Relaxed structures: Fm-3m LaS(100) on Pnnm FeP2(101)

2 cells of LaS(100) on 1 of FeP2(101), with [010] along [10-1]; the film is strained by −4.2% and −4.3% in the plane and +1.2% along its normal. The learned potential PET-MAD placed the film on the substrate, for up to three pairs of terminations. DFT then relaxed up to 6 Å on each side of the interface, with the rest of the substrate held and the rest of the film rigid, and the same atoms of each slab alone.

The interface (20 Fe, 8 La, 40 P and 8 S atoms), relaxed in r2SCAN+rVV10:
76
Lattice="5.6158 0 0 0 5.6211 0 0 0 48" pbc="T T F"
P 5.399 3.595 6.978
P 2.589 4.847 6.976
Fe 3.391 2.865 7.323
Fe 0.584 5.574 7.32
P 4.145 0.76 7.461
P 1.336 2.056 7.461
P 4.111 3.536 9.218
P 1.305 4.899 9.215
Fe 4.841 0.008 9.626
Fe 2.03 2.805 9.625
P 2.793 0.748 10.005
P 5.598 2.064 10.005
P 2.808 3.545 11.563
P 0 4.886 11.563
Fe 3.544 0 11.969
Fe 0.736 2.811 11.969
P 1.471 0.735 12.374
P 4.279 2.076 12.374
P 1.499 3.545 13.937
P 4.307 4.886 13.937
Fe 2.235 0 14.343
Fe 5.043 2.811 14.343
P 0.163 0.735 14.748
P 2.971 2.076 14.748
P 0.191 3.545 16.311
P 2.999 4.886 16.311
Fe 0.927 0 16.717
Fe 3.735 2.811 16.717
P 4.47 0.735 17.122
P 1.662 2.076 17.122
P 4.498 3.545 18.685
P 1.69 4.886 18.685
Fe 5.234 0 19.091
Fe 2.426 2.811 19.091
P 3.162 0.735 19.496
P 0.354 2.076 19.496
P 3.19 3.545 21.059
P 0.382 4.886 21.059
Fe 3.925 0 21.465
Fe 1.117 2.811 21.465
P 1.853 0.735 21.87
P 4.661 2.076 21.87
P 1.881 3.545 23.433
P 4.689 4.886 23.433
Fe 2.617 0 23.839
Fe 5.425 2.811 23.839
P 3.356 2.08 24.245
P 0.551 0.727 24.26
P 0.589 3.546 25.795
P 3.384 4.894 25.799
Fe 4.123 2.832 26.213
Fe 1.334 5.612 26.229
P 4.864 0.75 26.593
P 2.051 2.057 26.614
P 4.744 3.602 28.211
P 1.917 4.868 28.415
Fe 5.496 0.072 28.544
Fe 2.697 2.773 28.554
P 0.638 2.117 28.928
P 3.504 0.769 28.984
La 4.552 4.064 31.024
La 1.743 1.206 31.436
S 1.756 4.03 32.105
S 4.561 1.257 32.175
S 1.761 1.24 34.884
S 4.57 4.056 34.949
La 4.569 1.245 34.988
La 1.763 4.051 34.965
S 4.569 1.248 37.95
S 1.761 4.059 37.95
La 1.763 1.247 37.955
La 4.571 4.058 37.955
La 4.569 1.249 40.794
La 1.761 4.06 40.794
S 1.761 1.25 41.083
S 4.569 4.06 41.083

The strained slab of Fm-3m LaS(100) alone (8 La and 8 S atoms), relaxed in r2SCAN+rVV10:
16
Lattice="5.6158 0 0 0 5.6211 0 0 0 22.4" pbc="T T F"
S 4.583 1.291 6.595
S 1.775 4.101 6.595
La 1.775 1.291 6.889
La 4.583 4.101 6.889
S 1.776 1.29 9.745
La 4.584 1.29 9.668
La 1.776 4.1 9.668
S 4.583 4.1 9.745
La 1.777 1.288 12.674
S 4.584 1.289 12.669
S 1.776 4.1 12.669
La 4.585 4.099 12.674
La 4.584 1.29 15.513
La 1.776 4.101 15.513
S 1.776 1.291 15.803
S 4.584 4.101 15.803
